Relaxed crystal structures

Cs2In2As (I4/mmm), relaxed in r2SCAN+rVV10:
{"group": "I4/mmm", "cell": {"a": 7.156, "c": 15.034}, "sites": [["Cs", "4d", 0, 0.5, 0.25], ["Cs", "4e", 0, 0, 0.3804], ["In", "8i", 0.2837, 0, 0], ["As", "4e", 0, 0, 0.1502]]}

Cs2PtIn4 (I4/mmm), relaxed in r2SCAN+rVV10:
{"group": "I4/mmm", "cell": {"a": 4.501, "c": 29.123}, "sites": [["Cs", "4e", 0, 0, 0.3336], ["In", "8g", 0, 0.5, 0.0557], ["Pt", "2a", 0, 0, 0]]}

Cs2In2Al (Immm), relaxed in r2SCAN+rVV10:
{"group": "Immm", "cell": {"a": 6.565, "b": 6.789, "c": 16.691}, "sites": [["Cs", "4j", 0.5, 0, 0.25], ["Cs", "4i", 0, 0, 0.3875], ["In", "4i", 0, 0, 0.1353], ["In", "4g", 0, 0.2914, 0], ["Al", "4e", 0.298, 0, 0]]}

Cs2Pt3In5 (R-3m), relaxed in r2SCAN+rVV10:
{"group": "R-3m", "cell": {"a": 5.554, "c": 32.557}, "sites": [["Cs", "6c", 0, 0, 0.1335], ["Pt", "9e", 0.5, 0, 0], ["In", "3a", 0, 0, 0], ["In", "6c", 0, 0, 0.2629], ["In", "6c", 0, 0, 0.4039]]}

Cs2Pt3In4Sb (R-3m), relaxed in r2SCAN+rVV10:
{"group": "R-3m", "cell": {"a": 5.614, "c": 31.718}, "sites": [["Cs", "6c", 0, 0, 0.1324], ["Pt", "9e", 0.5, 0, 0], ["Sb", "3a", 0, 0, 0], ["In", "6c", 0, 0, 0.2609], ["In", "6c", 0, 0, 0.4063]]}

Cs3Ni3In5 (R-3m), relaxed in r2SCAN+rVV10:
{"group": "R-3m", "cell": {"a": 5.188, "c": 55.211}, "sites": [["Cs", "6c", 0, 0, 0.0848], ["Cs", "3b", 0, 0, 0.5], ["Ni", "9e", 0.5, 0, 0], ["In", "3a", 0, 0, 0], ["In", "6c", 0, 0, 0.294], ["In", "6c", 0, 0, 0.3727]]}

Cs2Ni3In5 (R-3m), relaxed in r2SCAN+rVV10:
{"group": "R-3m", "cell": {"a": 5.17, "c": 44.266}, "sites": [["Cs", "6c", 0, 0, 0.1066], ["Ni", "9e", 0.5, 0, 0], ["In", "3a", 0, 0, 0], ["In", "6c", 0, 0, 0.2841], ["In", "6c", 0, 0, 0.3826]]}

Cs2Ni3In5 (P6/mmm), relaxed in r2SCAN+rVV10:
{"group": "P6/mmm", "cell": {"a": 5.168, "c": 14.824}, "sites": [["Cs", "2e", 0, 0, 0.3185], ["Ni", "3f", 0.5, 0, 0], ["In", "1a", 0, 0, 0], ["In", "4h", "1/3", "2/3", 0.1471]]}

Cs3Pd3In5 (P-6m2), relaxed in r2SCAN+rVV10:
{"group": "P-6m2", "cell": {"a": 5.521, "c": 17.482}, "sites": [["Cs", "2g", 0, 0, 0.2584], ["Cs", "1d", "1/3", "2/3", 0.5], ["Pd", "3j", 0.5, 0.5, 0], ["In", "1a", 0, 0, 0], ["In", "2h", "1/3", "2/3", 0.1297], ["In", "2i", "2/3", "1/3", 0.1296]]}

Cs3Pd3In4Ga (P-6m2), relaxed in r2SCAN+rVV10:
{"group": "P-6m2", "cell": {"a": 5.38, "c": 18.062}, "sites": [["Cs", "2g", 0, 0, 0.2591], ["Cs", "1d", "1/3", "2/3", 0.5], ["Pd", "3j", 0.5, 0.5, 0], ["Ga", "1a", 0, 0, 0], ["In", "2h", "1/3", "2/3", 0.1275], ["In", "2i", "2/3", "1/3", 0.1274]]}

Rb3Ni3In5 (P-6m2), relaxed in r2SCAN+rVV10:
{"group": "P-6m2", "cell": {"a": 5.17, "c": 16.946}, "sites": [["Rb", "2g", 0, 0, 0.2644], ["Rb", "1d", "1/3", "2/3", 0.5], ["Ni", "3j", 0.4999, 0.5001, 0], ["In", "1a", 0, 0, 0], ["In", "2h", "1/3", "2/3", 0.1287], ["In", "2i", "2/3", "1/3", 0.1285]]}

Cs2RbPd3In5 (P-6m2), relaxed in r2SCAN+rVV10:
{"group": "P-6m2", "cell": {"a": 5.504, "c": 17.329}, "sites": [["Cs", "2g", 0, 0, 0.2636], ["Rb", "1d", "1/3", "2/3", 0.5], ["Pd", "3j", 0.5, 0.5, 0], ["In", "1a", 0, 0, 0], ["In", "2h", "1/3", "2/3", 0.1312], ["In", "2i", "2/3", "1/3", 0.1311]]}

Cs2RbPd3In5 (P-3m1), relaxed in r2SCAN+rVV10:
{"group": "P-3m1", "cell": {"a": 5.537, "c": 32.26}, "sites": [["Cs", "2d", "1/3", "2/3", 0.034], ["Cs", "2d", "1/3", "2/3", 0.309], ["Rb", "2d", "1/3", "2/3", 0.5592], ["Pd", "6i", 0.8334, 0.1666, 0.1677], ["In", "2d", "1/3", "2/3", 0.1685], ["In", "2c", 0, 0, 0.0977], ["In", "2c", 0, 0, 0.2377], ["In", "2d", "1/3", "2/3", 0.9021], ["In", "2d", "1/3", "2/3", 0.7623]]}

Cs2RbPd3In5 (P-3m1), relaxed in r2SCAN+rVV10:
{"group": "P-3m1", "cell": {"a": 5.547, "c": 47.087}, "sites": [["Cs", "2c", 0, 0, 0.0916], ["Cs", "2d", "1/3", "2/3", 0.1381], ["Cs", "2d", "1/3", "2/3", 0.326], ["Rb", "2d", "1/3", "2/3", 0.5826], ["Rb", "1b", 0, 0, 0.5], ["Pd", "3e", 0.5, 0, 0], ["Pd", "6i", 0.8333, 0.1667, 0.2294], ["In", "1a", 0, 0, 0], ["In", "2d", "1/3", "2/3", 0.0477], ["In", "2d", "1/3", "2/3", 0.9522], ["In", "2d", "1/3", "2/3", 0.23], ["In", "2c", 0, 0, 0.1817], ["In", "2c", 0, 0, 0.2772], ["In", "2d", "1/3", "2/3", 0.8185], ["In", "2d", "1/3", "2/3", 0.7227]]}
